Relaxed structures: La2Fe4AsPN2

In La2Fe4AsPN2, the spins of the Fe atoms were started parallel, alternating in sign from one plane of Fe to the next, or absent. Indices refer to the conventional cell of the ordered crystal (Amm2). The atoms, the lattice and the sizes of the moments relaxed in each state.

La2Fe4AsPN2 (Amm2), spins ferromagnetic, relaxed in PBEsol (our DFT code):
{"group": "Amm2", "cell": {"a": 6.766, "b": 3.782, "c": 10.569}, "sites": [["As", "2b", 0.5, 0, 0.7261], ["Fe", "4c", 0.1874, 0, 0.8372], ["Fe", "4c", 0.2966, 0, 0.1639], ["La", "2a", 0, 0, 0.5511], ["La", "2b", 0.5, 0, 0.4489], ["N", "4c", 0.2488, 0, 0.9995], ["P", "2a", 0, 0, 0.2728]]}

La2Fe4AsPN2 (Amm2), spins ferromagnetic, relaxed in vdW-DF2 (VASP):
{"group": "Amm2", "cell": {"a": 7.077, "b": 3.902, "c": 11.024}, "sites": [["As", "2b", 0.5, 0, 0.7264], ["Fe", "4c", 0.1863, 0, 0.8384], ["Fe", "4c", 0.2916, 0, 0.1636], ["La", "2a", 0, 0, 0.5496], ["La", "2b", 0.5, 0, 0.4502], ["N", "4c", 0.2489, 0, 0.9993], ["P", "2a", 0, 0, 0.2714]]}

La2Fe4AsPN2 (Amm2), spins ferromagnetic, relaxed in HSE06 (our DFT code) (doubtful):
{"group": "Amm2", "cell": {"a": 7.55, "b": 3.704, "c": 11.231}, "sites": [["As", "2b", 0.5, 0, 0.738], ["Fe", "4c", 0.1915, 0, 0.8286], ["Fe", "4c", 0.2939, 0, 0.1714], ["La", "2a", 0, 0, 0.5337], ["La", "2b", 0.5, 0, 0.4658], ["N", "4c", 0.2488, 0, 0.9998], ["P", "2a", 0, 0, 0.2629]]}

La2Fe4AsPN2 (Amm2), no spin, relaxed in PBEsol (our DFT code):
{"group": "Amm2", "cell": {"a": 6.764, "b": 3.782, "c": 10.562}, "sites": [["As", "2b", 0.5, 0, 0.726], ["Fe", "4c", 0.1876, 0, 0.8373], ["Fe", "4c", 0.2965, 0, 0.1638], ["La", "2a", 0, 0, 0.5512], ["La", "2b", 0.5, 0, 0.4488], ["N", "4c", 0.2487, 0, 0.9994], ["P", "2a", 0, 0, 0.2728]]}

La2Fe4AsPN2 (Amm2), no spin, relaxed in vdW-DF2 (VASP):
{"group": "Amm2", "cell": {"a": 7.078, "b": 3.902, "c": 11.024}, "sites": [["As", "2b", 0.5, 0, 0.7264], ["Fe", "4c", 0.1862, 0, 0.8384], ["Fe", "4c", 0.2915, 0, 0.1637], ["La", "2a", 0, 0, 0.5494], ["La", "2b", 0.5, 0, 0.4502], ["N", "4c", 0.2489, 0, 0.9993], ["P", "2a", 0, 0, 0.2713]]}

La2Fe4AsPN2 (Amm2), no spin, relaxed in HSE06 (our DFT code):
{"group": "Amm2", "cell": {"a": 6.739, "b": 3.82, "c": 10.546}, "sites": [["As", "2b", 0.5, 0, 0.7258], ["Fe", "4c", 0.1895, 0, 0.8403], ["Fe", "4c", 0.2947, 0, 0.1618], ["La", "2a", 0, 0, 0.5535], ["La", "2b", 0.5, 0, 0.4468], ["N", "4c", 0.2482, 0, 0.9994], ["P", "2a", 0, 0, 0.2711]]}
